Relaxed structures: Pm-3m RbAu(110) on P42/mnm GeO2(110)

3 cells of RbAu(110) on 4 of GeO2(110), with [1-10] along [001]; the film is strained by +2.5% and +0.5% in the plane and −0.8% along its normal. The learned potential PET-MAD placed the film on the substrate, for up to three pairs of terminations. DFT then relaxed up to 6 Å on each side of the interface, with the rest of the substrate held and the rest of the film rigid, and the same atoms of each slab alone.

The interface (24 Au, 48 Ge, 96 O and 24 Rb atoms), relaxed in r2SCAN+rVV10:
192
Lattice="5.7505 0 0 0 12.4438 0 0 0 53.76" pbc="T T F"
O 2.872 0.003 6.546
O 5.748 0.003 6.546
O 2.872 6.225 6.546
O 5.748 6.225 6.546
O 1.437 1.957 7.645
O 4.312 1.957 7.645
O 1.436 4.259 7.636
O 4.311 4.259 7.636
Ge 1.435 6.22 7.621
Ge 4.31 6.22 7.621
O 1.437 8.179 7.645
O 4.312 8.179 7.645
O 1.436 10.481 7.636
O 4.311 10.481 7.636
Ge 1.435 12.442 7.621
Ge 4.31 12.442 7.621
Ge 2.874 3.109 7.931
Ge 5.749 3.109 7.931
Ge 2.874 9.331 7.931
Ge 5.749 9.331 7.931
O 0 6.217 8.987
O 2.876 6.217 8.987
O 0 12.438 8.987
O 2.876 12.438 8.987
O 2.875 3.111 9.728
O 5.75 3.111 9.728
O 2.875 9.333 9.728
O 5.75 9.333 9.728
Ge 0 -0.001 10.859
Ge 2.875 -0.001 10.859
O 1.437 1.223 10.912
O 4.312 1.223 10.912
O 1.438 4.997 10.917
O 4.313 4.997 10.917
Ge 0 6.221 10.859
Ge 2.875 6.221 10.859
O 1.437 7.445 10.912
O 4.312 7.445 10.912
O 1.438 11.219 10.917
O 4.313 11.219 10.917
Ge 1.437 3.11 10.967
Ge 4.313 3.11 10.967
Ge 1.437 9.332 10.967
Ge 4.313 9.332 10.967
O 0 3.111 12.124
O 2.875 3.111 12.124
O 0 9.333 12.124
O 2.875 9.333 12.124
O 0 0 12.815
O 2.875 0 12.815
O 0 6.222 12.815
O 2.875 6.222 12.815
Ge 1.438 0 14.025
Ge 4.313 0 14.025
O 1.438 1.901 14.025
O 4.313 1.901 14.025
Ge 0 3.111 14.025
Ge 2.875 3.111 14.025
O 1.438 4.321 14.025
O 4.313 4.321 14.025
Ge 1.438 6.222 14.025
Ge 4.313 6.222 14.025
O 1.438 8.123 14.025
O 4.313 8.123 14.025
Ge 0 9.333 14.025
Ge 2.875 9.333 14.025
O 1.438 10.543 14.025
O 4.313 10.543 14.025
O 0 0 15.235
O 2.875 0 15.235
O 0 6.222 15.235
O 2.875 6.222 15.235
O 0 3.111 15.926
O 2.875 3.111 15.926
O 0 9.333 15.926
O 2.875 9.333 15.926
Ge 0 0 17.136
Ge 2.875 0 17.136
O 1.438 1.21 17.136
O 4.313 1.21 17.136
Ge 1.438 3.111 17.136
Ge 4.313 3.111 17.136
O 1.438 5.012 17.136
O 4.313 5.012 17.136
Ge 0 6.222 17.136
Ge 2.875 6.222 17.136
O 1.438 7.432 17.136
O 4.313 7.432 17.136
Ge 1.438 9.333 17.136
Ge 4.313 9.333 17.136
O 1.438 11.234 17.136
O 4.313 11.234 17.136
O 0 3.111 18.346
O 2.875 3.111 18.346
O 0 9.333 18.346
O 2.875 9.333 18.346
O 0 0 19.037
O 2.875 0 19.037
O 0 6.222 19.037
O 2.875 6.222 19.037
Ge 1.437 6.22 20.2
Ge 4.315 6.221 20.205
Ge 1.443 12.441 20.198
Ge 4.309 12.44 20.198
O 1.437 1.888 20.262
O 4.312 1.888 20.262
Ge 2.875 3.109 20.297
Ge 5.749 3.109 20.297
O 1.436 4.327 20.265
O 4.313 4.329 20.26
O 1.443 8.107 20.255
O 4.319 8.107 20.26
Ge 0.005 9.33 20.292
Ge 2.881 9.33 20.294
O 1.445 10.553 20.255
O 4.318 10.552 20.257
O 0.001 0.004 21.422
O 2.87 6.216 21.443
O 2.878 0.011 21.452
O 0.009 6.215 21.451
O 0 3.105 22.198
O 2.879 3.106 22.192
O 0.006 9.328 22.177
O 2.877 9.329 22.173
Ge 2.884 6.228 23.245
Ge 5.749 12.423 23.204
Ge 5.75 6.226 23.263
Ge 2.886 12.436 23.273
O 1.427 1.157 23.542
O 4.333 1.161 23.55
Ge 1.442 3.103 23.481
O 4.313 5.051 23.512
O 1.446 7.385 23.545
O 4.317 7.395 23.473
Ge 1.445 9.342 23.474
Ge 4.324 9.33 23.54
O 1.435 11.277 23.51
O 4.326 11.265 23.484
Ge 4.315 3.111 23.564
O 1.445 5.059 23.554
O 2.854 3.104 24.644
O 0.026 9.334 24.625
O 2.871 9.337 24.614
O 0.027 3.111 24.657
Rb 0.577 0.944 26.459
Rb 1.574 4.604 26.68
Au 4.448 6.545 26.762
Rb 1.538 8.66 26.855
Au 3.352 11.718 27.272
Au 3.419 1.93 27.824
Au 2.004 10.803 29.542
Rb 4.676 8.656 29.633
Au 1.62 2.657 29.694
Rb 4.582 4.655 29.693
Au 1.77 6.606 29.716
Rb 4.927 0.281 30.048
Rb 1.85 0.395 32.567
Au 4.725 2.469 32.567
Rb 1.85 4.543 32.567
Au 4.725 6.617 32.567
Rb 1.85 8.691 32.567
Au 4.725 10.765 32.567
Rb 4.725 0.395 35.405
Au 1.85 2.469 35.405
Rb 4.725 4.543 35.405
Au 1.85 6.617 35.405
Rb 4.725 8.691 35.405
Au 1.85 10.765 35.405
Rb 1.85 0.395 38.244
Au 4.725 2.469 38.244
Rb 1.85 4.543 38.244
Au 4.725 6.617 38.244
Rb 1.85 8.691 38.244
Au 4.725 10.765 38.244
Rb 4.725 0.395 41.083
Au 1.85 2.469 41.083
Rb 4.725 4.543 41.083
Au 1.85 6.617 41.083
Rb 4.725 8.691 41.083
Au 1.85 10.765 41.083
Rb 1.85 0.392 43.862
Au 4.726 2.469 43.947
Rb 1.85 4.54 43.862
Au 4.726 6.616 43.947
Rb 1.85 8.688 43.862
Au 4.726 10.764 43.947
Au 1.845 2.468 46.571
Au 1.845 6.616 46.571
Au 1.845 10.764 46.571
Rb 4.725 0.391 46.776
Rb 4.725 4.539 46.776
Rb 4.725 8.687 46.776

The strained slab of Pm-3m RbAu(110) alone (24 Au and 24 Rb atoms), relaxed in r2SCAN+rVV10:
48
Lattice="5.7505 0 0 0 12.4438 0 0 0 33.6" pbc="T T F"
Rb 1.607 0.111 6.843
Rb 1.621 4.251 6.829
Rb 1.615 8.403 6.826
Au 4.379 2.177 7.306
Au 4.371 6.33 7.301
Au 4.37 10.488 7.302
Au 2.276 6.34 9.535
Au 2.269 10.482 9.549
Au 2.264 2.193 9.556
Rb 5.046 0.112 9.857
Rb 5.047 4.263 9.852
Rb 5.05 8.405 9.855
Rb 2.096 0.113 12.564
Au 4.971 2.187 12.564
Rb 2.096 4.261 12.564
Au 4.971 6.335 12.564
Rb 2.096 8.409 12.564
Au 4.971 10.483 12.564
Rb 4.971 0.113 15.403
Au 2.096 2.187 15.403
Rb 4.971 4.261 15.403
Au 2.096 6.335 15.403
Rb 4.971 8.409 15.403
Au 2.096 10.483 15.403
Rb 2.096 0.113 18.242
Au 4.971 2.187 18.242
Rb 2.096 4.261 18.242
Au 4.971 6.335 18.242
Rb 2.096 8.409 18.242
Au 4.971 10.483 18.242
Rb 4.971 0.113 21.081
Au 2.096 2.187 21.081
Rb 4.971 4.261 21.081
Au 2.096 6.335 21.081
Rb 4.971 8.409 21.081
Au 2.096 10.483 21.081
Rb 2.097 0.11 23.86
Au 4.973 2.187 23.945
Rb 2.097 4.258 23.86
Au 4.973 6.335 23.945
Rb 2.097 8.406 23.86
Au 4.973 10.482 23.945
Au 2.092 2.186 26.569
Au 2.092 6.334 26.569
Au 2.092 10.482 26.569
Rb 4.971 0.109 26.773
Rb 4.971 4.257 26.773
Rb 4.971 8.405 26.773
